Relaxed structures: Fm-3m ScSe(100) on P63/mcm Nb5N6(0001)

5 cells of ScSe(100) on 3 of Nb5N6(0001), with [001] along [11-20]; the film is strained by −0.9% and −4.7% in the plane and +0.9% along its normal. The learned potential PET-MAD placed the film on the substrate, for up to three pairs of terminations. DFT then relaxed up to 6 Å on each side of the interface, with the rest of the substrate held and the rest of the film rigid, and the same atoms of each slab alone.

The interface (54 N, 45 Nb, 25 Sc and 25 Se atoms), relaxed in r2SCAN+rVV10:
149
Lattice="5.1997 0 0 -2.5999 13.5093 0 0 0 43.2" pbc="T T F"
Nb 2.602 1.496 7.27
Nb 0.002 5.999 7.27
Nb 2.602 10.502 7.27
N 1.774 0.042 8.167
N 4.275 1.511 8.165
N 1.756 2.943 8.16
N -0.826 4.545 8.167
N 1.675 6.014 8.165
N -0.843 7.446 8.16
N 1.774 9.048 8.167
N -0.924 10.517 8.165
N 1.756 11.949 8.16
Nb 0.817 1.484 9.515
Nb 3.482 3.052 9.516
Nb 0.909 4.462 9.515
Nb 3.417 5.987 9.515
Nb 0.882 7.555 9.516
Nb -1.691 8.965 9.515
Nb 0.817 10.49 9.515
Nb -1.718 12.058 9.516
Nb 0.909 13.468 9.515
N 1.768 0.008 10.831
N 4.308 1.524 10.828
N 1.727 2.965 10.83
N -0.832 4.511 10.831
N 1.708 6.027 10.828
N -0.872 7.468 10.83
N 1.768 9.014 10.831
N -0.891 10.53 10.828
N 1.727 11.971 10.83
Nb 2.603 1.497 12.107
Nb 0 2.998 12.102
Nb 0.004 6 12.107
Nb 2.6 7.502 12.102
Nb 2.603 10.503 12.107
Nb 0 12.005 12.102
N 3.43 0 13.378
N 0.885 1.532 13.378
N 3.485 2.971 13.378
N 0.83 4.503 13.378
N 3.485 6.035 13.378
N 0.885 7.474 13.378
N 3.43 9.006 13.378
N 0.885 10.539 13.378
N -1.715 11.977 13.378
Nb 1.687 0 14.708
Nb 4.356 1.461 14.708
Nb 1.756 3.042 14.708
Nb 4.287 4.503 14.708
Nb 1.756 5.964 14.708
Nb -0.843 7.546 14.708
Nb 1.687 9.006 14.708
Nb -0.843 10.467 14.708
Nb 1.757 12.049 14.708
N 3.43 0 16.038
N 0.885 1.532 16.038
N 3.485 2.971 16.038
N 0.83 4.503 16.038
N 3.485 6.035 16.038
N 0.885 7.474 16.038
N 3.43 9.006 16.038
N 0.885 10.539 16.038
N -1.715 11.977 16.038
Nb 2.597 1.491 17.346
Nb -0.001 2.997 17.281
Nb -0.007 6.003 17.336
Nb 2.602 7.506 17.279
Nb 2.591 10.52 17.341
Nb 0.005 12.01 17.302
N 4.31 1.513 18.546
N 1.725 2.971 18.534
N -0.843 4.513 18.536
N 1.707 6.024 18.539
N -0.872 7.48 18.537
N 1.76 9.019 18.532
N -0.889 10.535 18.549
N 1.762 0.006 18.57
N 1.73 11.985 18.57
Nb 0.813 1.485 19.881
Nb 3.475 3.061 19.86
Nb 0.909 4.466 19.865
Nb 3.405 5.987 19.862
Nb 0.877 7.564 19.866
Nb -1.69 8.971 19.859
Nb 0.815 10.487 19.884
Nb -1.72 12.064 19.903
Nb 0.911 13.471 19.903
N 1.79 0.085 21.24
N 4.263 1.537 21.188
N 1.754 2.954 21.157
N -0.823 4.548 21.181
N 1.661 6.019 21.198
N -0.849 7.448 21.182
N 1.783 9.038 21.158
N -0.937 10.503 21.189
N 1.765 11.908 21.243
Nb 2.61 1.559 22.202
Nb -0.023 6.005 22.16
Nb 2.612 10.449 22.203
Se 1.501 3.243 24.384
Se 1.495 8.758 24.382
Se 3.923 0.612 24.457
Se -1.278 11.387 24.459
Se -1.121 5.998 24.559
Sc 1.328 0.556 25.196
Sc 4.085 3.287 25.161
Sc 1.49 5.999 25.169
Sc -1.118 8.709 25.162
Sc 1.325 11.445 25.196
Sc 3.986 0.597 27.214
Sc 1.43 3.28 27.172
Sc -1.134 5.999 27.244
Sc 1.43 8.717 27.171
Sc -1.214 11.399 27.215
Se 1.395 0.597 27.844
Se 4.028 3.295 27.831
Se 1.452 5.999 27.825
Se -1.172 8.702 27.831
Se 1.396 11.399 27.844
Sc 1.419 0.597 30.548
Se 4.019 0.597 30.548
Se 1.419 3.299 30.548
Sc 4.019 3.299 30.548
Sc 1.419 6.001 30.548
Se 4.019 6.001 30.548
Sc -1.181 8.703 30.548
Se 1.419 8.703 30.548
Se -1.181 11.405 30.548
Sc 1.419 11.405 30.548
Se 1.414 0.584 33.201
Se 4.014 3.286 33.201
Se 1.414 5.988 33.201
Se -1.186 8.69 33.201
Se 1.414 11.391 33.201
Sc 4.015 0.584 33.423
Sc 1.416 3.285 33.423
Sc 4.015 5.987 33.423
Sc 1.416 8.689 33.423
Sc -1.184 11.391 33.423
Sc 1.412 0.59 35.78
Sc 4.012 3.292 35.78
Sc 1.412 5.994 35.78
Sc -1.188 8.696 35.78
Sc 1.412 11.398 35.78
Se 4.011 0.589 36.228
Se 1.411 3.291 36.228
Se 4.011 5.992 36.228
Se 1.411 8.694 36.228
Se -1.189 11.396 36.228

The strained slab of Fm-3m ScSe(100) alone (25 Sc and 25 Se atoms), relaxed in r2SCAN+rVV10:
50
Lattice="5.1997 0 0 -2.5999 13.5093 0 0 0 25.6" pbc="T T F"
Se 4.005 0.606 6.833
Se 1.405 3.307 6.832
Se 4.005 6.01 6.833
Se 1.405 8.711 6.834
Se -1.195 11.413 6.832
Sc 1.405 0.606 7.47
Sc 4.005 3.308 7.47
Sc 1.405 6.008 7.471
Sc -1.195 8.712 7.47
Sc 1.405 11.414 7.471
Sc 4.006 0.606 9.595
Sc 1.406 3.309 9.594
Sc 4.006 6.009 9.595
Sc 1.406 8.713 9.595
Sc -1.194 11.414 9.594
Se 1.406 0.607 10.124
Se 4.006 3.308 10.124
Se 1.406 6.011 10.124
Se -1.194 8.712 10.124
Se 1.406 11.415 10.124
Sc 1.407 0.612 12.812
Se 4.006 0.612 12.812
Se 1.407 3.314 12.812
Sc 4.006 3.314 12.812
Sc 1.407 6.016 12.812
Se 4.006 6.016 12.812
Sc -1.193 8.717 12.812
Se 1.407 8.717 12.812
Se -1.193 11.419 12.812
Sc 1.407 11.419 12.812
Se 1.402 0.598 15.465
Se 4.001 3.3 15.465
Se 1.402 6.002 15.465
Se -1.198 8.704 15.465
Se 1.402 11.406 15.465
Sc 4.003 0.598 15.687
Sc 1.403 3.3 15.687
Sc 4.003 6.002 15.687
Sc 1.403 8.704 15.687
Sc -1.197 11.405 15.687
Sc 1.399 0.605 18.043
Sc 3.999 3.306 18.043
Sc 1.399 6.008 18.043
Sc -1.201 8.71 18.043
Sc 1.399 11.412 18.043
Se 3.998 0.603 18.492
Se 1.398 3.305 18.492
Se 3.998 6.007 18.492
Se 1.399 8.709 18.492
Se -1.201 11.411 18.492
